Relaxed structures from a DFT study of an O vacancy in amorphous In-Ga oxide (In:Ga = 2:1)

They can include metastable forms and reference structures, such as a clean host or a free molecule. Learned potentials proposed many of the starting structures, and made any amorphous part.

A periodic cell (Ga24In48O107, charge +2), relaxed in r2SCAN:
179
Lattice="13.1928 0 0 0 13.1928 0 0 0 13.1928" pbc="T T T"
O 4.504 10.475 0.041
O 12.14 8.365 0.207
In 8.243 9.261 0.188
O 3.984 2.768 0.308
O 11.887 2.869 0.341
In 5.067 6.927 0.276
In 11.298 12.17 0.33
Ga 0.245 1.726 0.532
In 1.934 7.037 0.455
O 6.642 2.558 0.623
In 3.14 11.957 0.624
O 9.418 3.335 0.699
In 8.064 12.294 0.749
In 0.46 9.677 0.834
Ga 10.978 4.502 0.922
O 6.773 7.925 0.906
O 9.599 0.54 0.967
O 1.665 0.302 1.143
Ga 10.643 7.699 1.118
O 4.541 0.239 1.43
Ga 5.272 3.599 1.401
O 5.701 5.316 1.42
In 7.707 5.969 1.358
O 1.403 2.946 1.576
O 9.828 6.022 1.59
O 3.768 7.948 1.593
O 7.151 10.582 1.567
O 12.288 0.615 1.684
In 5.22 9.561 1.773
In 8.275 2.03 1.918
O 9.404 8.992 1.928
O 1.874 10.82 1.896
O 12.17 11.011 1.928
O 12.211 5.116 2.224
O 1.089 7.83 2.204
In 3.027 1.598 2.251
O 7.261 0.194 2.453
Ga 0.37 3.987 2.671
In 0.528 12.486 2.707
O 4.297 11.231 2.806
O 11.38 7.805 2.896
O 4.328 3.151 2.954
Ga 5.53 12.671 2.979
Ga 11.48 1.342 3.244
In 10.935 9.911 3.161
O 7.258 3.17 3.352
O 7.596 6.29 3.368
O 1.494 5.189 3.538
In 13 6.734 3.637
In 2.748 7.662 3.59
In 7.922 9.77 3.56
O 9.376 11.268 3.637
O 12.623 2.757 3.719
In 9.737 6.401 3.739
O 6.036 8.789 3.668
O 9.665 1.505 3.753
Ga 2.737 10.821 3.824
O 4.264 6.292 3.948
O 2.073 0.755 3.97
Ga 6.003 6.896 4.037
O 4.788 0.799 4.079
Ga 5.729 2.446 4.286
O 9.709 4.377 4.293
O 6.551 11.616 4.256
O 12.381 0.139 4.352
O 1.045 11.287 4.359
In 8.29 12.916 4.371
In 3.319 4.492 4.502
O 3.417 9.304 4.622
Ga 8.568 2.948 4.706
O 9.109 8.156 4.774
O 11.832 9.766 4.99
O 1.105 7.6 5.072
O 11.447 6.359 5.216
Ga 3.37 0.346 5.344
O 7.168 1.534 5.268
In 0.601 1.805 5.268
O 5.204 3.869 5.313
In 5.354 10.253 5.354
O 3.526 11.698 5.477
O 2.307 3.082 5.638
In 12.574 11.569 5.62
In 11.051 4.355 5.869
O 6.39 6.856 5.858
O 7.374 9.677 6.002
Ga 7.831 7.903 6.228
In 10.797 8.364 6.157
O 12.113 2.571 6.402
O 9.325 2.879 6.417
O 8.881 12.86 6.399
O 4.333 1.183 6.717
O 1.7 0.723 6.792
In 10.416 1.056 6.76
In 5.487 5.137 6.889
O 3.581 6.088 6.887
Ga 0.849 7.665 6.864
In 6.376 0.757 7.055
In 2.556 10.643 7.108
O 11.9 12.899 7.083
Ga 2.901 2.292 7.317
O 4.572 9.752 7.25
O 10.309 10.149 7.322
O 6.396 11.883 7.311
O 9.18 7.546 7.429
O 0.515 11.03 7.406
In 8.386 11.009 7.36
O 12.348 8.185 7.641
O 0.688 6.026 7.711
O 11.013 4.709 7.95
O 7.235 4.755 7.888
In 4.048 7.834 7.936
O 2.049 8.672 7.939
O 4.108 3.692 8.018
O 1.403 3.187 8.233
In 0.452 13.024 8.316
In 8.688 3.31 8.44
In 2.395 5.053 8.372
In 12.267 3.096 8.484
O 3.471 11.916 8.504
O 7.228 1.748 8.647
In 11.938 10.198 8.573
Ga 5.198 11.221 8.573
O 10.319 1.907 8.742
O 5.843 7.112 8.661
In 12.132 6.256 8.828
Ga 9.224 8.259 9.147
O 7.993 9.765 9.094
O 12.876 1.394 9.508
Ga 6.985 5.684 9.476
O 3.204 1.503 9.577
O 2.952 6.777 9.699
O 12.045 11.971 9.737
In 4.701 3.015 9.888
O 10.559 7.071 9.934
O 5.663 12.583 9.902
O 4.934 9.992 9.969
O 9.005 12.423 9.967
Ga 3.314 12.916 10.073
In 10.823 0.458 10.169
In 1.372 2.484 10.243
O 12.963 4.258 10.168
O 8.44 4.451 10.218
O 7.974 7.174 10.178
In 6.353 8.534 10.236
O 10.321 9.625 10.208
O 1.483 12.46 10.163
O 0.017 9.638 10.262
In 7.402 0.562 10.419
O 5.565 4.886 10.422
In 1.565 8.216 10.386
O 2.944 4.131 10.668
O 13.075 6.935 10.719
Ga 8.902 10.748 10.748
Ga 4.08 5.905 10.94
Ga 0.194 11.434 10.929
O 6.074 2.151 11.175
In 9.357 6.054 11.442
In 11.575 8.414 11.409
O 9.013 1.812 11.519
O 5.074 7.422 11.488
O 7.347 10.008 11.616
In 5.501 11.265 11.624
Ga 12.811 5.291 11.672
O 3.826 12.825 11.899
In 7.68 3.4 12.013
O 11.47 0.546 12.126
O 1.24 2.198 12.233
O 11.126 5.354 12.414
O 1.695 8.68 12.431
O 6.781 12.873 12.413
O 7.76 5.371 12.607
O 9.686 7.874 12.6
O 9.509 11.135 12.748
O 13.067 11.276 12.679
In 5.214 1.116 12.821
In 2.356 3.876 12.836
O 3.432 5.762 12.769
Ga 10.346 1.856 12.931
O 0.831 5.319 13.031

A periodic cell (Ga24In48O107, charge +2), relaxed in HSE06:
179
Lattice="13.1928 0 0 0 13.1928 0 0 0 13.1928" pbc="T T T"
O 4.528 10.494 0.057
O 12.133 8.372 0.2
In 8.251 9.254 0.191
O 3.985 2.785 0.278
O 11.884 2.865 0.317
In 5.062 6.936 0.304
In 11.277 12.169 0.308
Ga 0.241 1.741 0.526
In 1.921 7.029 0.459
O 6.639 2.556 0.622
In 3.16 11.962 0.641
O 9.436 3.316 0.755
In 0.446 9.69 0.796
In 8.054 12.283 0.758
Ga 10.971 4.493 0.92
O 6.79 7.912 0.896
O 9.577 0.532 0.966
O 1.667 0.304 1.146
Ga 10.646 7.699 1.125
In 7.715 5.98 1.344
O 4.534 0.267 1.434
Ga 5.266 3.595 1.383
O 5.716 5.307 1.393
O 1.402 2.949 1.567
O 9.83 6.027 1.603
O 3.787 7.966 1.605
O 7.154 10.566 1.57
O 12.28 0.615 1.659
In 5.218 9.577 1.788
O 1.855 10.821 1.843
In 8.262 2.015 1.919
O 9.411 8.989 1.926
O 12.149 11.014 1.903
In 3.011 1.597 2.247
O 12.209 5.105 2.216
O 1.11 7.8 2.208
O 7.261 0.178 2.468
Ga 0.362 3.976 2.667
In 0.513 12.469 2.66
O 4.272 11.26 2.788
O 4.327 3.138 2.933
O 11.393 7.816 2.895
Ga 5.523 12.681 2.99
Ga 11.483 1.326 3.234
In 10.933 9.919 3.151
O 7.271 3.132 3.376
O 7.593 6.284 3.352
O 1.487 5.166 3.532
In 7.922 9.75 3.544
In 13.004 6.731 3.626
In 2.757 7.668 3.59
O 9.352 11.246 3.634
O 12.629 2.736 3.702
In 9.732 6.39 3.738
O 6.048 8.782 3.664
O 9.673 1.49 3.76
Ga 2.743 10.837 3.838
O 2.09 0.773 3.978
O 4.257 6.289 3.957
Ga 6.006 6.887 4.036
O 4.8 0.8 4.099
O 12.407 0.127 4.317
Ga 5.742 2.435 4.299
O 9.696 4.382 4.333
O 1.039 11.286 4.304
O 6.527 11.605 4.26
In 3.317 4.469 4.448
In 8.279 12.892 4.381
O 3.447 9.314 4.581
Ga 8.589 2.919 4.715
O 9.11 8.142 4.77
O 11.795 9.807 4.992
O 1.115 7.578 5.063
O 11.445 6.356 5.196
Ga 3.366 0.35 5.346
O 7.168 1.514 5.3
In 0.596 1.806 5.255
O 5.18 3.862 5.3
In 5.359 10.239 5.363
O 3.5 11.7 5.495
O 2.293 3.099 5.617
In 12.607 11.581 5.596
In 11.048 4.364 5.88
O 6.401 6.836 5.852
O 7.372 9.664 6.007
In 10.798 8.369 6.143
Ga 7.835 7.892 6.22
O 12.112 2.584 6.394
O 9.323 2.867 6.437
O 8.928 12.82 6.376
O 4.311 1.185 6.73
O 1.685 0.75 6.792
In 10.412 1.054 6.774
In 5.471 5.122 6.874
Ga 0.878 7.671 6.857
O 3.61 6.104 6.955
O 11.917 12.918 7.038
In 6.343 0.756 7.071
In 2.581 10.671 7.166
Ga 2.884 2.331 7.283
O 4.582 9.768 7.257
In 8.392 10.993 7.343
O 6.417 11.894 7.328
O 9.182 7.551 7.421
O 10.304 10.114 7.353
O 0.53 11.05 7.388
O 12.36 8.188 7.606
O 0.726 6.069 7.764
O 7.197 4.738 7.89
O 11.071 4.732 7.935
O 2.074 8.694 7.904
O 4.1 3.68 8.028
In 4.062 7.858 7.965
O 1.411 3.21 8.239
In 0.436 13.037 8.296
In 8.645 3.283 8.443
In 2.413 5.068 8.41
In 12.271 3.104 8.474
O 7.245 1.706 8.647
In 11.957 10.187 8.551
Ga 5.234 11.232 8.605
O 3.508 11.927 8.552
O 10.319 1.909 8.746
O 5.849 7.145 8.69
In 12.14 6.286 8.814
Ga 9.23 8.27 9.136
O 8.014 9.781 9.099
O 12.877 1.4 9.488
Ga 6.972 5.692 9.466
O 3.188 1.513 9.656
O 2.956 6.822 9.731
O 12.04 11.966 9.697
In 4.662 3.033 9.913
O 10.56 7.074 9.921
O 5.732 12.559 9.932
O 4.968 9.99 9.983
O 9.024 12.438 10.019
O 1.46 12.444 10.137
Ga 3.271 12.923 10.107
In 10.834 0.452 10.154
In 1.352 2.498 10.241
O 12.963 4.234 10.178
O 8.422 4.449 10.197
O 7.984 7.172 10.168
O 0.021 9.626 10.24
O 10.328 9.623 10.224
In 6.371 8.531 10.264
In 7.415 0.563 10.444
O 5.548 4.898 10.416
In 1.538 8.195 10.417
O 2.928 4.171 10.659
O 13.051 6.928 10.724
Ga 8.906 10.744 10.743
Ga 0.172 11.422 10.901
Ga 4.09 5.938 10.958
O 6.055 2.156 11.168
In 9.357 6.048 11.421
In 11.55 8.401 11.413
O 8.978 1.838 11.544
O 5.106 7.42 11.522
O 7.363 10.004 11.624
In 5.515 11.266 11.634
Ga 12.795 5.276 11.668
O 3.83 12.811 11.906
In 7.649 3.403 11.997
O 11.425 0.541 12.111
O 1.239 2.21 12.228
O 11.112 5.342 12.408
O 1.681 8.665 12.442
O 6.771 12.881 12.442
O 7.806 5.343 12.612
O 9.686 7.859 12.604
O 13.021 11.265 12.642
In 5.207 1.119 12.817
In 2.354 3.884 12.82
O 3.427 5.78 12.78
O 9.498 11.131 12.775
Ga 10.326 1.855 12.938
O 0.836 5.322 13.007

A periodic cell (Ga24In48O107, charge +2), relaxed in r2SCAN:
179
Lattice="13.1928 0 0 0 13.1928 0 0 0 13.1928" pbc="T T T"
O 4.596 10.505 0.048
O 12.332 8.161 0.144
O 4.035 2.803 0.224
In 8.283 9.251 0.18
In 4.705 7.139 0.289
In 11.316 12.063 0.323
Ga 0.381 1.618 0.428
O 6.684 2.599 0.6
In 3.202 11.942 0.621
In 8.087 12.278 0.717
O 6.673 8 0.77
O 9.685 3.149 0.895
In 0.569 9.648 0.85
O 9.624 0.478 0.969
O 1.686 0.259 1.091
Ga 10.731 4.652 1.081
Ga 10.703 7.734 1.084
O 5.55 5.406 1.171
Ga 5.289 3.659 1.331
In 7.521 6.119 1.301
O 4.564 0.269 1.406
O 1.42 2.88 1.512
O 12.291 0.638 1.578
O 9.697 6.133 1.622
O 7.268 10.589 1.627
O 3.879 8.225 1.781
O 9.541 9.065 1.812
In 5.361 9.654 1.815
In 8.277 2 1.912
O 1.928 10.837 1.915
O 12.206 10.941 1.935
O 1.108 7.709 2.039
In 3.053 1.6 2.227
O 12.168 5.063 2.155
O 7.273 0.187 2.437
Ga 0.352 3.936 2.562
In 0.524 12.47 2.673
O 11.475 7.777 2.805
O 4.346 11.282 2.824
O 4.345 3.185 2.873
Ga 5.565 12.702 2.993
Ga 11.468 1.32 3.165
In 10.951 9.831 3.246
O 7.263 3.195 3.306
O 7.508 6.385 3.325
O 1.426 5.118 3.49
In 2.729 7.716 3.483
O 12.613 2.723 3.623
In 13.016 6.695 3.614
In 7.982 9.799 3.686
O 9.445 11.303 3.686
O 9.673 1.514 3.756
In 9.639 6.504 3.762
O 6.074 8.87 3.756
Ga 2.771 10.835 3.811
O 2.08 0.766 3.926
O 4.234 6.325 3.919
O 4.782 0.833 4.039
Ga 5.96 6.988 4.091
Ga 5.74 2.457 4.222
O 12.376 0.118 4.264
O 9.666 4.454 4.288
O 6.602 11.649 4.305
In 3.293 4.515 4.413
O 1.087 11.333 4.356
In 8.341 12.939 4.366
O 9.351 8.417 4.55
Ga 8.571 2.989 4.673
O 3.369 9.316 4.666
O 1.123 7.523 5.047
O 11.921 9.723 5.047
O 7.178 1.565 5.23
In 0.593 1.823 5.198
O 5.162 3.847 5.238
O 11.401 6.401 5.188
Ga 3.363 0.356 5.316
In 5.374 10.287 5.366
O 3.569 11.72 5.463
O 2.304 3.101 5.582
In 12.581 11.572 5.576
In 11.019 4.434 5.881
O 6.338 6.78 5.876
In 10.7 8.374 6.188
O 7.327 9.578 6.16
O 12.106 2.61 6.318
O 9.329 2.905 6.389
O 8.851 12.891 6.426
O 1.714 0.747 6.733
In 10.425 1.073 6.689
O 4.351 1.175 6.681
In 5.499 5.029 6.832
Ga 0.79 7.63 6.84
O 3.655 6.068 6.92
Ga 7.327 7.894 6.939
In 6.404 0.748 7.01
In 2.558 10.603 7.022
O 11.942 12.953 7.004
Ga 2.917 2.306 7.234
O 4.578 9.76 7.244
O 10.316 10.175 7.338
O 6.402 11.882 7.323
O 0.538 11.038 7.36
In 8.396 11.009 7.392
O 9.079 7.566 7.474
O 12.318 8.146 7.636
O 0.723 6.002 7.742
O 7.282 4.8 7.84
O 4.136 3.656 7.949
In 4.08 7.838 7.882
O 2.046 8.654 7.871
O 11.059 4.707 7.969
O 1.432 3.19 8.216
In 0.489 12.996 8.263
In 12.286 3.048 8.406
In 8.717 3.307 8.408
In 2.452 5.056 8.377
O 6.134 7.428 8.436
In 12.009 10.149 8.52
O 3.435 11.866 8.499
O 7.204 1.78 8.625
Ga 5.177 11.212 8.559
O 10.321 1.877 8.697
In 12.283 6.112 9.046
O 8.053 9.75 9.142
Ga 9.321 8.248 9.193
O 12.895 1.364 9.448
O 3.292 1.489 9.537
Ga 7.101 5.687 9.451
O 3.087 6.853 9.611
O 12.088 11.949 9.657
In 4.766 3.025 9.809
O 8.997 12.402 9.915
O 5.641 12.602 9.878
O 10.629 7.014 9.959
O 4.965 9.99 9.973
In 10.843 0.392 10.074
Ga 3.354 12.905 10.053
In 1.445 2.365 10.155
O 12.835 4.153 10.182
O 8.463 4.446 10.191
O 5.568 4.978 10.228
O 8.014 7.164 10.22
O 10.395 9.595 10.211
O 0.1 9.693 10.206
O 1.494 12.547 10.178
In 1.664 8.293 10.289
In 6.412 8.566 10.311
In 7.411 0.556 10.379
O 3.017 4.171 10.575
O 0.082 6.992 10.747
Ga 8.96 10.734 10.747
Ga 4.078 5.927 10.92
Ga 0.217 11.46 10.906
O 6.092 2.174 11.143
In 11.713 8.364 11.344
O 9.022 1.822 11.54
In 9.407 6.055 11.461
O 5.135 7.379 11.48
O 7.373 10.034 11.631
In 5.527 11.289 11.604
O 3.85 12.828 11.889
O 11.397 0.364 12.046
In 7.681 3.383 11.962
Ga 12.487 4.219 11.967
O 1.397 2.161 12.144
O 1.782 8.691 12.394
O 6.812 12.901 12.385
O 11.027 5.206 12.496
O 3.157 5.934 12.641
O 9.787 7.887 12.567
In 2.435 3.905 12.744
O 7.939 5.257 12.695
O 9.523 11.112 12.692
O 13.09 11.206 12.657
In 5.229 1.129 12.791
Ga 10.393 1.74 12.888
O 12.068 2.734 13.04
O 0.645 4.941 12.986
In 1.117 6.896 13.184

A periodic cell (Ga24In48O107, charge +2), relaxed in HSE06:
179
Lattice="13.1928 0 0 0 13.1928 0 0 0 13.1928" pbc="T T T"
In 1.154 6.899 0.05
O 12.33 8.169 0.141
O 4.606 10.525 0.06
O 4.045 2.826 0.19
In 8.291 9.241 0.181
In 4.755 7.111 0.298
In 11.294 12.07 0.298
Ga 0.379 1.642 0.424
O 6.689 2.591 0.603
In 3.216 11.954 0.637
In 8.072 12.265 0.726
O 6.706 7.977 0.772
In 0.549 9.668 0.806
O 9.598 0.466 0.958
O 9.734 3.119 0.966
O 1.679 0.274 1.095
Ga 10.738 4.651 1.081
Ga 10.711 7.734 1.098
O 5.588 5.386 1.172
Ga 5.289 3.645 1.322
In 7.55 6.111 1.301
O 4.549 0.299 1.412
O 1.422 2.894 1.507
O 12.279 0.655 1.561
O 9.717 6.131 1.649
O 7.259 10.57 1.617
O 3.915 8.197 1.771
O 9.538 9.056 1.816
In 5.352 9.657 1.817
In 8.274 1.981 1.912
O 1.91 10.84 1.862
O 12.185 10.955 1.902
O 1.129 7.705 2.045
O 12.185 5.069 2.141
In 3.034 1.602 2.231
O 7.269 0.171 2.45
Ga 0.355 3.941 2.568
In 0.502 12.464 2.626
O 11.503 7.812 2.803
O 4.325 11.301 2.799
O 4.343 3.17 2.859
Ga 5.557 12.704 3.004
Ga 11.471 1.325 3.16
In 10.949 9.85 3.229
O 7.277 3.148 3.331
O 7.511 6.366 3.32
O 1.433 5.119 3.485
In 2.747 7.71 3.471
O 12.619 2.723 3.619
In 13.021 6.707 3.61
O 6.088 8.855 3.745
In 7.985 9.769 3.658
O 9.41 11.282 3.659
O 9.677 1.493 3.764
In 9.631 6.485 3.78
Ga 2.767 10.843 3.805
O 2.094 0.79 3.939
O 4.234 6.318 3.932
O 4.792 0.829 4.059
Ga 5.97 6.973 4.09
O 12.4 0.121 4.233
Ga 5.751 2.442 4.242
O 9.653 4.447 4.33
O 1.076 11.334 4.292
O 6.574 11.631 4.308
In 3.297 4.495 4.373
In 8.326 12.909 4.373
O 9.343 8.394 4.551
O 3.402 9.32 4.603
Ga 8.591 2.953 4.684
O 1.13 7.528 5.034
O 11.863 9.788 5.048
In 0.591 1.831 5.192
O 5.145 3.837 5.235
O 11.4 6.391 5.164
Ga 3.357 0.355 5.319
O 7.175 1.538 5.265
In 5.366 10.258 5.354
O 3.535 11.714 5.471
O 2.289 3.126 5.57
In 12.618 11.596 5.551
In 11.025 4.433 5.882
O 6.347 6.763 5.873
In 10.696 8.385 6.174
O 7.309 9.569 6.17
O 12.106 2.615 6.318
O 9.328 2.881 6.409
O 8.904 12.838 6.398
O 1.7 0.772 6.734
In 10.419 1.061 6.705
O 4.328 1.178 6.689
In 5.484 5.026 6.822
Ga 0.812 7.643 6.83
Ga 7.323 7.884 6.94
In 6.367 0.749 7.028
O 3.681 6.087 6.985
O 11.956 12.966 6.968
In 2.577 10.635 7.08
Ga 2.902 2.341 7.208
O 4.579 9.775 7.242
O 0.552 11.063 7.343
O 10.3 10.127 7.39
In 8.394 10.986 7.377
O 6.428 11.899 7.355
O 9.073 7.569 7.467
O 12.329 8.162 7.593
O 7.245 4.771 7.848
O 0.752 6.04 7.771
O 2.061 8.678 7.848
O 11.104 4.721 7.945
In 4.084 7.865 7.914
O 4.131 3.651 7.96
O 1.44 3.208 8.225
In 0.471 13.014 8.246
In 12.278 3.051 8.402
In 8.676 3.272 8.409
In 2.459 5.071 8.4
O 6.134 7.441 8.439
In 12.026 10.144 8.499
O 3.468 11.877 8.536
O 7.225 1.731 8.629
Ga 5.207 11.223 8.584
O 10.319 1.872 8.704
In 12.283 6.121 9.028
Ga 9.327 8.256 9.181
O 8.065 9.755 9.151
O 12.895 1.373 9.433
Ga 7.091 5.68 9.446
O 3.284 1.501 9.608
O 3.084 6.899 9.639
O 12.079 11.951 9.627
In 4.728 3.049 9.836
O 10.617 7.006 9.947
O 5.67 12.59 9.913
O 4.998 9.987 9.977
O 9.003 12.412 9.97
In 10.838 0.385 10.071
In 1.427 2.373 10.149
Ga 3.331 12.913 10.081
O 12.825 4.153 10.175
O 8.445 4.434 10.178
O 5.556 4.989 10.238
O 8.013 7.151 10.21
O 10.396 9.584 10.236
O 0.109 9.701 10.176
O 1.477 12.544 10.153
In 1.631 8.28 10.305
In 6.431 8.562 10.317
In 7.41 0.549 10.403
O 3.004 4.214 10.566
O 0.042 7.008 10.713
Ga 8.964 10.727 10.755
Ga 4.08 5.959 10.929
Ga 0.202 11.458 10.877
O 6.075 2.179 11.136
In 11.692 8.342 11.35
In 9.405 6.046 11.448
O 5.158 7.385 11.495
O 8.999 1.843 11.568
O 7.381 10.024 11.639
In 5.534 11.282 11.615
O 3.847 12.818 11.901
O 11.365 0.371 12.037
In 7.654 3.384 11.95
Ga 12.489 4.233 11.96
O 1.394 2.186 12.135
O 1.749 8.677 12.392
O 6.797 12.903 12.409
O 11.015 5.193 12.494
O 9.787 7.863 12.581
O 13.052 11.208 12.621
In 2.438 3.917 12.726
O 7.988 5.223 12.715
O 3.181 5.937 12.659
O 9.511 11.105 12.713
In 5.22 1.13 12.789
Ga 10.384 1.747 12.898
O 0.663 4.97 12.948
O 12.072 2.737 13.011

A periodic cell (Ga24In48O107, charge +2), relaxed in r2SCAN:
179
Lattice="13.1928 0 0 0 13.1928 0 0 0 13.1928" pbc="T T T"
O 4.534 10.458 0.034
In 5.109 6.91 0.24
O 12.203 8.303 0.162
In 8.279 9.248 0.174
O 4.019 2.774 0.254
O 11.907 2.843 0.365
In 1.967 7.046 0.428
In 11.308 12.131 0.359
Ga 0.27 1.694 0.515
O 6.673 2.529 0.612
In 3.162 11.927 0.623
O 9.429 3.318 0.664
In 8.077 12.271 0.754
Ga 10.998 4.496 0.916
O 6.803 7.911 0.876
In 0.453 9.647 0.859
O 9.61 0.526 0.964
O 1.671 0.274 1.122
Ga 10.69 7.694 1.086
O 4.558 0.223 1.41
Ga 5.303 3.584 1.365
O 5.736 5.3 1.398
In 7.74 5.962 1.353
O 1.437 2.925 1.55
O 9.854 6.016 1.571
O 3.806 7.922 1.562
O 7.171 10.556 1.57
O 12.302 0.581 1.674
O 9.484 9.002 1.836
In 5.25 9.533 1.765
In 8.301 2.007 1.911
O 1.89 10.798 1.894
O 12.166 10.957 1.963
In 3.04 1.563 2.226
O 12.243 5.099 2.201
O 1.132 7.814 2.189
O 7.268 0.175 2.451
Ga 0.395 3.966 2.637
In 0.527 12.447 2.693
O 11.47 7.784 2.824
O 4.319 11.209 2.795
O 4.354 3.111 2.906
Ga 5.558 12.63 2.969
Ga 11.499 1.332 3.225
In 10.915 9.829 3.247
O 7.274 3.165 3.324
O 7.632 6.341 3.354
O 1.528 5.169 3.491
In 13.023 6.712 3.63
In 2.781 7.628 3.571
In 7.947 9.739 3.567
O 9.383 11.292 3.571
O 9.686 1.516 3.733
O 12.648 2.741 3.684
In 9.743 6.481 3.742
O 6.043 8.78 3.672
Ga 2.749 10.796 3.809
O 4.296 6.263 3.936
O 2.095 0.743 3.955
O 4.817 0.758 4.062
Ga 6.043 6.899 4.062
Ga 5.758 2.399 4.241
O 12.402 0.141 4.345
O 9.701 4.416 4.273
O 6.586 11.571 4.273
In 3.342 4.447 4.42
O 1.07 11.286 4.359
In 8.316 12.901 4.359
O 9.343 8.412 4.528
O 3.43 9.28 4.602
Ga 8.589 2.967 4.675
O 1.136 7.55 5.061
O 11.872 9.757 5.064
O 7.191 1.519 5.242
In 0.602 1.795 5.246
O 11.43 6.38 5.215
Ga 3.389 0.323 5.313
O 5.19 3.789 5.278
In 5.354 10.228 5.349
O 3.535 11.679 5.465
O 2.305 3.081 5.6
In 12.593 11.576 5.607
In 11.045 4.375 5.847
O 6.355 6.71 5.858
O 7.278 9.531 6.144
In 10.654 8.396 6.173
O 12.111 2.582 6.375
O 9.328 2.876 6.391
O 8.872 12.841 6.399
In 10.413 1.049 6.744
O 4.327 1.15 6.702
O 1.687 0.722 6.786
Ga 0.81 7.679 6.839
In 5.476 5.011 6.869
Ga 7.3 7.849 6.923
In 6.383 0.75 7.025
O 3.645 6.077 6.976
In 2.547 10.661 7.109
O 11.895 12.897 7.071
Ga 2.892 2.281 7.266
O 4.539 9.774 7.253
O 6.382 11.881 7.305
O 10.262 10.138 7.379
O 0.515 11.047 7.413
In 8.346 10.982 7.351
O 9.057 7.563 7.464
O 12.299 8.178 7.614
O 0.705 6.039 7.708
O 11.011 4.711 7.937
O 7.277 4.799 7.859
In 4.044 7.86 7.938
O 2.023 8.682 7.913
O 4.109 3.632 7.981
O 1.412 3.181 8.212
In 0.436 13.032 8.317
In 8.704 3.304 8.409
In 2.401 5.046 8.381
O 6.096 7.437 8.413
In 12.271 3.1 8.455
In 11.949 10.205 8.548
O 3.458 11.925 8.527
O 7.207 1.771 8.622
Ga 5.186 11.237 8.581
O 10.319 1.903 8.721
In 12.138 6.264 8.798
O 8.005 9.775 9.13
Ga 9.272 8.287 9.173
O 12.865 1.406 9.502
Ga 7.102 5.658 9.483
O 3.213 1.51 9.627
O 3.006 6.84 9.671
O 12.035 11.975 9.73
In 4.729 3.007 9.856
O 10.579 7.068 9.927
O 5.691 12.59 9.9
O 4.941 9.999 9.976
O 9.014 12.438 9.96
O 12.993 4.248 10.15
Ga 3.284 12.919 10.094
In 10.823 0.473 10.179
In 1.369 2.486 10.225
O 8.475 4.43 10.21
O 5.529 4.973 10.179
O 7.989 7.165 10.194
O 0.021 9.648 10.242
O 10.339 9.634 10.219
O 1.458 12.48 10.181
In 6.407 8.585 10.266
In 7.414 0.574 10.398
In 1.578 8.241 10.364
O 2.971 4.173 10.619
O 13.106 6.931 10.684
Ga 8.932 10.776 10.763
Ga 4.08 5.908 10.909
Ga 0.172 11.44 10.936
O 6.111 2.195 11.168
O 5.143 7.386 11.435
In 11.612 8.417 11.387
O 9.075 1.787 11.495
In 9.393 6.05 11.452
Ga 12.841 5.295 11.646
O 7.367 10.032 11.633
In 5.516 11.282 11.624
O 3.839 12.81 11.898
In 7.77 3.368 12.047
O 11.508 0.511 12.136
O 1.255 2.2 12.215
O 11.155 5.316 12.392
O 1.727 8.69 12.408
O 6.807 12.885 12.408
O 7.769 5.358 12.586
O 9.725 7.865 12.56
O 3.469 5.76 12.735
O 9.524 11.147 12.727
O 13.059 11.237 12.685
In 5.233 1.112 12.799
In 2.376 3.872 12.817
Ga 10.39 1.822 12.937
O 0.866 5.323 13.001
